Relaxed surfaces of Ba4Ge3O10 (C2/c)

Miller indices refer to the conventional cell with roughly a = 10.5 Å, b = 5.9 Å, c = 37.3 Å, beta = 96.7°. A slab's termination, or an adsorbate's site, needn't be the most stable one. Unless it was free, the lattice is the bulk crystal's, which may come from another functional.

A (114) slab (48 Ba, 36 Ge and 120 O atoms), relaxed in r2SCAN with the first 88 atoms held:
204
Lattice="6.0352 0 0 1.6003 43.397 0 0 0 29.5627" pbc="T T F"
O 2.67 15.36 12.35
O 0.888 18.143 12.286
O 2.817 29.001 12.277
O 4.63 26.168 12.424
O 3.493 34.03 12.385
Ba 4.284 9.898 12.524
O 1.611 23.118 12.454
O 3.884 37.287 12.547
Ba 3.976 42.439 12.51
O 4.142 4.69 12.587
O 4.462 22.656 12.598
O 6.32 33.456 12.638
O 0.957 4.228 12.732
Ba 4.32 17.448 12.662
Ba 6.228 28.304 12.676
O 3.974 1.178 12.761
O 5.934 11.985 12.835
O 6.711 36.713 12.801
O 1.681 9.203 12.899
O 1.693 26.172 12.941
O 7.387 41.742 12.908
Ba 2.214 6.421 12.977
O 5.796 15.302 13.016
Ba 1.899 38.956 12.974
Ge 1.414 15.206 13.544
Ge 5.494 4.32 13.612
Ge 3.313 26.053 13.555
Ge 5.181 36.856 13.622
Ge 1.354 18.265 13.953
Ge 3.258 29.118 13.952
O 2.749 19.275 14.165
O 4.658 30.114 14.187
Ba 2.497 2.659 14.514
Ba 4.4 13.502 14.533
Ba 6.304 24.347 14.53
Ba 2.191 35.209 14.52
O 1.688 13.886 14.648
O 5.817 5.802 14.7
O 1.743 16.663 14.663
O 3.505 24.736 14.678
O 3.616 27.515 14.675
O 5.52 38.324 14.725
O 5.316 3.035 14.772
O 6.467 21.636 14.791
O 1.828 29.744 14.838
O 2.44 32.488 14.792
O 4.908 35.579 14.771
O 4.005 8.008 14.899
O 4.06 10.785 14.914
O 5.965 18.869 14.862
O 3.732 40.552 14.887
O 3.843 43.331 14.884
Ba 5.479 0.324 15.032
Ba 1.348 11.168 15.029
Ba 3.25 22.012 15.049
Ba 5.157 32.859 15.043
O 2.999 5.395 15.398
O 2.69 37.953 15.376
Ge 4.394 6.406 15.61
Ge 4.09 38.95 15.611
Ge 2.167 31.211 15.941
Ge 4.334 9.465 16.019
Ge 6.289 20.351 15.95
Ge 4.034 42.015 16.007
O 5.987 9.368 16.547
Ba 3.533 18.249 16.586
Ba 5.449 29.112 16.589
O 5.655 41.895 16.622
O 5.849 12.685 16.727
O 4.067 15.467 16.664
O 5.996 26.326 16.655
O 4.79 20.443 16.831
O 1.774 23.493 16.801
O 6.672 31.354 16.762
Ba 1.427 7.223 16.901
O 7.063 34.612 16.925
Ba 7.155 39.764 16.887
O 1.286 2.015 16.964
Ba 1.464 14.773 17.039
O 1.606 19.98 16.976
O 3.464 30.781 17.015
O 4.136 1.552 17.109
Ba 3.372 25.629 17.053
O 2.718 41.9 17.139
O 3.078 9.31 17.213
O 3.855 34.038 17.178
O 4.86 6.528 17.276
O 4.531 39.067 17.285
Ba 1.149 19.955 7.995
O 3.601 20.572 7.975
O 5.55 31.468 7.976
Ba 3.097 30.727 8.055
O 6.799 39.876 8.239
O 1.014 7.257 8.27
O 5.732 17.863 8.326
O 1.62 28.673 8.307
Ba 4.927 41.293 8.531
O 3.944 6.754 8.575
Ba 5.251 8.806 8.573
O 2.612 17.833 8.63
O 3.641 39.262 8.576
O 4.546 28.714 8.727
Ge 4.244 17.855 9.197
Ge 6.2 28.671 9.228
Ge 2.365 6.898 9.265
Ge 2.062 39.417 9.265
Ge 4.134 20.864 9.568
Ge 6.069 31.723 9.576
O 5.677 21.653 9.73
O 1.511 32.628 9.812
Ba 1.151 16.396 10.097
Ba 5.4 5.295 10.232
Ba 3.084 27.153 10.16
O 2.082 5.528 10.327
O 4.4 16.411 10.264
O 6.344 27.239 10.292
Ba 5.081 37.782 10.265
O 1.739 38.061 10.318
O 4.98 2.618 10.415
O 2.623 8.383 10.385
O 0.753 13.45 10.429
O 4.389 19.232 10.416
O 3.331 24.378 10.444
O 6.414 30.111 10.4
O 5.293 35.18 10.441
O 2.332 40.906 10.411
O 0.627 10.571 10.53
O 6.441 43.145 10.512
O 2.806 21.524 10.576
O 4.697 32.339 10.577
Ba 1.89 35.259 10.724
Ba 6.036 24.644 10.784
Ba 2.392 2.963 10.949
Ba 4.244 13.945 10.882
O 5.863 7.959 11.041
O 5.53 40.566 11.01
Ge 6.928 41.571 11.245
Ge 1.187 9.036 11.254
Ge 5.224 1.258 11.496
Ge 1.069 12.125 11.502
Ge 3.113 23.05 11.539
Ge 5.013 33.847 11.541
O 0.85 1.155 12.031
O 2.749 11.966 11.969
Ba 6.422 20.92 12.087
Ba 2.289 31.724 12.15
Ba 5.059 36.344 17.413
Ba 5.361 3.75 17.476
O 4.898 23.515 17.532
O 2.999 12.705 17.594
Ge 2.635 1.621 18.024
Ge 2.334 34.22 18.022
Ge 4.678 12.546 18.061
Ge 6.558 23.412 18.067
Ge 4.561 15.635 18.309
Ge 6.455 26.497 18.317
O 5.919 16.712 18.522
Ba 3.355 21.708 18.613
O 1.817 27.501 18.553
Ba 1.503 10.726 18.681
Ba 5.746 0.027 18.779
Ba 5.458 32.809 18.839
O 2.941 3.147 18.986
O 5.121 14.1 19.033
O 2.651 35.728 18.986
O 2.417 0.292 19.118
O 1.359 5.439 19.147
O 4.994 11.221 19.134
O 6.803 22.053 19.148
O 6.942 24.923 19.051
O 2.055 32.887 19.121
O 3.125 16.288 19.177
O 3.666 19.143 19.235
O 5.015 27.162 19.152
O 5.609 30.007 19.244
O 6.969 37.957 19.163
O 1.348 8.26 19.299
Ba 6.383 19.376 19.331
Ba 2.267 30.286 19.298
O 7.039 40.829 19.271
Ba 4.264 40.914 19.403
Ba 4.596 8.275 19.465
O 6.106 3.018 19.832
O 5.837 35.44 19.751
Ge 1.613 3.807 19.995
Ge 7.314 36.345 19.987
Ge 3.383 17.773 20.297
Ge 5.286 28.651 20.298
Ge 7.183 39.397 20.335
Ge 1.504 6.816 20.366
O 2.802 39.354 20.836
O 3.136 6.838 20.933
Ba 6.531 15.865 20.989
O 1.803 17.917 20.988
Ba 2.421 26.774 21.032
O 3.707 28.806 20.987
O 6.05 6.808 21.236
O 4.734 17.414 21.293
O 6.584 28.191 21.324
O 5.728 39.395 21.255
Ba 4.251 37.341 21.508
O 2.146 4.098 21.588
Ba 4.599 4.716 21.568
O 1.797 36.6 21.587

A (20-1) slab (32 Ba, 24 Ge and 80 O atoms), relaxed in r2SCAN with the first 68 atoms held:
136
Lattice="5.8716 0 0 2.9358 37.0412 0 0 0 29.6241" pbc="T T F"
Ge 2.988 34.969 12.25
O 1.306 10.258 12.443
Ba 6.074 24.235 12.502
O 2.698 29.097 12.483
O 5.029 31.164 12.546
Ba 5.86 28.365 12.586
O 2.977 33.132 12.586
Ge 4.76 4.346 12.833
O 4.297 10.296 12.76
O 4.56 35.445 12.825
O 5.855 12.611 13.112
O 3.8 14.575 13.113
Ba 2.945 17.364 13.089
O 6.186 16.617 13.203
Ba 3.145 21.487 13.171
O 7.568 35.493 13.296
Ge 5.833 10.771 13.424
Ge 5.833 7.15 13.565
O 4.632 19.47 13.692
O 0.314 1.304 13.785
Ba 6.081 33.475 13.817
Ba 2.945 0.557 13.9
O 3.8 3.346 13.876
O 5.855 5.31 13.877
O 4.297 7.625 14.229
Ge 4.76 13.575 14.156
O 1.624 19.518 14.164
O 5.913 21.83 14.403
O 2.093 23.799 14.443
Ba 2.925 26.597 14.402
O 1.306 7.663 14.546
O 5.634 25.865 14.506
Ba 3.138 30.727 14.486
Ge 5.924 19.994 14.738
Ge 5.819 16.381 14.886
Ba 2.734 5.648 15.138
O 6.109 10.51 15.118
O 4.566 28.712 15.078
Ba 2.947 9.778 15.222
O 3.779 12.576 15.182
O 5.83 14.545 15.221
O 7.446 28.75 15.395
O 4.248 16.857 15.46
Ge 6.983 22.8 15.468
O 5.888 31.065 15.747
O 7.943 33.029 15.749
Ba 2.927 35.818 15.724
Ba 5.662 2.9 15.807
O 5.558 35.071 15.839
O 7.111 16.905 15.932
Ge 5.91 29.225 16.059
Ge 5.91 25.604 16.201
O 4.175 0.882 16.328
O 5.558 19.758 16.421
Ba 2.726 14.888 16.453
Ba 2.927 19.011 16.535
O 2.072 21.8 16.511
O 5.888 23.764 16.513
O 1.312 0.93 16.799
Ge 6.983 32.029 16.791
O 7.446 26.079 16.865
O 2.894 3.243 17.038
Ba 5.883 8.01 17.038
O 0.843 5.212 17.078
O 3.173 7.278 17.141
Ba 5.67 12.14 17.122
O 4.566 26.117 17.181
Ge 2.884 1.406 17.374
Ba 6.185 21.481 8.261
O 1.55 19.479 8.9
O 4.604 19.626 9.031
O 5.152 23.782 9.216
O 2.648 25.873 9.258
O 2.855 21.817 9.398
Ba 5.995 26.587 9.357
Ge 3.028 19.962 9.638
Ba 6.231 30.984 9.634
O 7.479 28.85 9.891
Ge 4.049 22.885 10.199
O 4.628 28.942 10.184
O 2.982 31.175 10.474
O 5.16 33.157 10.597
O 8.439 35.205 10.603
Ba 5.874 35.858 10.618
Ge 3.031 29.32 10.78
Ba 2.554 3.175 10.938
Ge 2.998 25.68 10.921
O 1.293 1.047 11.124
O 5.048 21.833 11.208
Ba 5.901 19.179 11.307
O 2.874 19.483 11.33
O 3.077 23.861 11.346
Ge 4.035 32.196 11.509
O 4.163 1.12 11.558
O 4.53 26.217 11.579
O 5.8 3.35 11.767
O 6.165 7.357 11.897
O 7.514 26.211 11.902
O 3.606 5.317 11.959
Ba 2.853 8.015 11.983
Ge 5.785 1.497 12.086
Ba 2.666 12.341 12.175
Ba 3.205 24.034 17.449
Ge 5.959 34.878 17.538
Ba 3.018 28.36 17.641
O 4.229 10.164 17.722
O 5.578 29.018 17.727
O 8.138 31.058 17.665
O 5.944 33.026 17.857
O 1.342 10.158 18.045
Ge 1.837 4.179 18.115
O 7.58 35.255 18.066
O 2.795 12.514 18.278
O 2.998 16.892 18.295
Ba 5.842 17.196 18.317
O 6.695 14.542 18.416
O 4.579 35.328 18.501
Ge 2.873 10.695 18.704
Ba 3.317 33.2 18.686
Ge 2.84 7.055 18.845
Ba 5.87 0.517 19.006
O 3.304 1.17 19.021
O 0.711 3.219 19.027
O 2.89 5.2 19.15
O 1.243 7.433 19.44
Ge 1.822 13.49 19.425
O 4.265 7.525 19.733
Ba 5.513 5.391 19.99
Ge 2.843 16.414 19.987
O 3.017 14.558 20.226
Ba 5.749 9.788 20.267
O 3.223 10.502 20.366
O 6.591 12.593 20.408
O 7.139 16.749 20.593
O 4.321 16.896 20.724
Ba 5.558 14.894 21.363
